Relaxed structures: Im-3m Ta(110) on P212121 ZnO2H2(001)

6 cells of Ta(110) on 2 of ZnO2H2(001), with [1-10] along [100]; the film is strained by +2.4% and +2.3% in the plane and −2.5% along its normal. The learned potential PET-MAD placed the film on the substrate, for up to three pairs of terminations. DFT then relaxed up to 6 Å on each side of the interface, with the rest of the substrate held and the rest of the film rigid, and the same atoms of each slab alone.

The interface (H40O40Ta30Zn20), relaxed in r2SCAN+rVV10:
130
Lattice="4.7653 0 0 0 10.1166 0 0 0 44.8" pbc="T T F"
O 4.114 2.112 6.954
O 4.114 7.17 6.954
H 0.257 2.001 7.275
H 0.257 7.06 7.275
H 3.628 3.343 7.636
H 3.628 8.401 7.636
Zn 3.127 0.792 7.76
Zn 3.127 5.851 7.76
O 3.249 4.066 8.274
O 3.249 9.124 8.274
O 1.611 1.563 8.681
O 1.611 6.621 8.681
H 1.182 0.875 9.241
H 1.182 5.934 9.241
H 4.588 4.262 9.271
H 4.588 9.321 9.271
Zn 2.025 3.237 9.564
Zn 2.025 8.295 9.564
O 0.54 4.454 9.928
O 0.54 9.512 9.928
O 2.92 3.112 11.301
O 2.92 8.171 11.301
Zn 4.422 4.324 11.664
Zn 4.422 9.382 11.664
H 3.553 1.645 11.89
H 3.553 6.704 11.89
H 2.203 3.228 11.979
H 2.203 8.287 11.979
O 3.903 0.943 12.492
O 3.903 6.001 12.492
O 0.863 3.472 12.962
O 0.863 8.53 12.962
H 2.562 0.699 13.475
H 2.562 5.758 13.475
H 1.215 4.183 13.56
H 1.215 9.241 13.56
Zn 0.344 1.797 13.791
Zn 0.344 6.856 13.791
O 1.839 0.576 14.148
O 1.839 5.635 14.148
O 4.222 1.953 15.526
O 4.222 7.011 15.526
Zn 2.727 0.732 15.883
Zn 2.727 5.79 15.883
H 3.598 3.404 16.115
H 3.598 8.463 16.115
H 0.179 1.83 16.2
H 0.179 6.888 16.2
O 3.245 4.115 16.712
O 3.245 9.174 16.712
O 1.52 1.586 17.182
O 1.52 6.644 17.182
H 4.586 4.359 17.695
H 4.586 9.417 17.695
H 1.167 0.875 17.78
H 1.167 5.934 17.78
Zn 2.039 3.261 18.011
Zn 2.039 8.319 18.011
O 0.543 4.482 18.369
O 0.543 9.54 18.369
O 2.926 3.106 19.746
O 2.926 8.164 19.746
Zn 4.421 4.326 20.104
Zn 4.421 9.385 20.104
H 3.55 1.654 20.335
H 3.55 6.712 20.335
H 2.203 3.228 20.42
H 2.203 8.287 20.42
O 3.903 0.943 20.933
O 3.903 6.001 20.933
O 0.863 3.472 21.402
O 0.863 8.53 21.402
H 2.518 0.709 21.905
H 1.204 4.175 22.008
H 2.548 5.766 21.959
H 1.204 9.241 22
Zn 0.312 1.818 22.242
Zn 0.329 6.859 22.238
O 1.812 0.585 22.589
O 1.829 5.648 22.629
O 4.133 2.083 23.934
O 4.202 7.014 23.971
Zn 2.762 0.737 24.277
Zn 2.692 5.823 24.369
H 0.089 1.896 24.586
H 0.174 6.961 24.626
H 3.787 8.614 24.693
H 3.431 3.494 24.805
O 3.464 9.333 25.286
O 2.961 4.155 25.367
O 1.414 1.52 25.472
O 1.588 6.908 25.578
H 1.207 0.846 26.137
H 1.251 6.389 26.333
H 4.384 9.946 26.634
Zn 1.806 3.061 26.655
H 3.706 4.791 26.687
Zn 2.466 8.337 26.704
O 4.661 0.03 27.569
O 3.908 5.055 27.633
Ta 0.755 1.649 28.89
Ta 3.088 6.664 28.902
Ta 0.745 8.433 28.891
Ta 3.1 3.385 28.961
Ta 0.784 4.995 28.952
Ta 3.059 10.081 28.952
Ta 0.732 6.727 31.131
Ta 3.082 8.391 31.14
Ta 0.7 10.072 31.141
Ta 3.1 1.654 31.151
Ta 0.749 3.333 31.151
Ta 3.13 5.029 31.164
Ta 0.719 1.647 33.395
Ta 3.101 3.333 33.395
Ta 0.719 5.019 33.395
Ta 3.101 6.705 33.395
Ta 0.719 8.391 33.395
Ta 3.101 10.077 33.395
Ta 3.103 1.645 35.71
Ta 0.721 3.331 35.71
Ta 3.103 5.018 35.71
Ta 0.721 6.704 35.71
Ta 3.103 8.39 35.71
Ta 0.721 10.076 35.71
Ta 0.728 1.644 37.851
Ta 3.111 3.33 37.851
Ta 0.728 5.016 37.851
Ta 3.111 6.702 37.851
Ta 0.728 8.388 37.851
Ta 3.111 10.074 37.851

The strained slab of Im-3m Ta(110) alone (Ta30), relaxed in r2SCAN+rVV10:
30
Lattice="4.7653 0 0 0 10.1166 0 0 0 22.4" pbc="T T F"
Ta 0.693 1.638 6.767
Ta 3.077 3.324 6.767
Ta 0.693 5.01 6.767
Ta 3.077 6.696 6.767
Ta 0.693 8.382 6.767
Ta 3.076 10.068 6.768
Ta 3.076 1.638 8.932
Ta 0.693 3.324 8.932
Ta 3.076 5.01 8.931
Ta 0.693 6.696 8.932
Ta 3.076 8.382 8.932
Ta 0.693 10.068 8.931
Ta 0.694 1.638 11.2
Ta 3.077 3.324 11.2
Ta 0.694 5.01 11.2
Ta 3.077 6.696 11.2
Ta 0.694 8.382 11.2
Ta 3.077 10.068 11.2
Ta 3.079 1.637 13.515
Ta 0.696 3.323 13.515
Ta 3.079 5.009 13.515
Ta 0.696 6.695 13.515
Ta 3.079 8.381 13.515
Ta 0.696 10.067 13.515
Ta 0.704 1.635 15.656
Ta 3.086 3.321 15.656
Ta 0.704 5.007 15.656
Ta 3.086 6.693 15.656
Ta 0.704 8.379 15.656
Ta 3.086 10.066 15.656
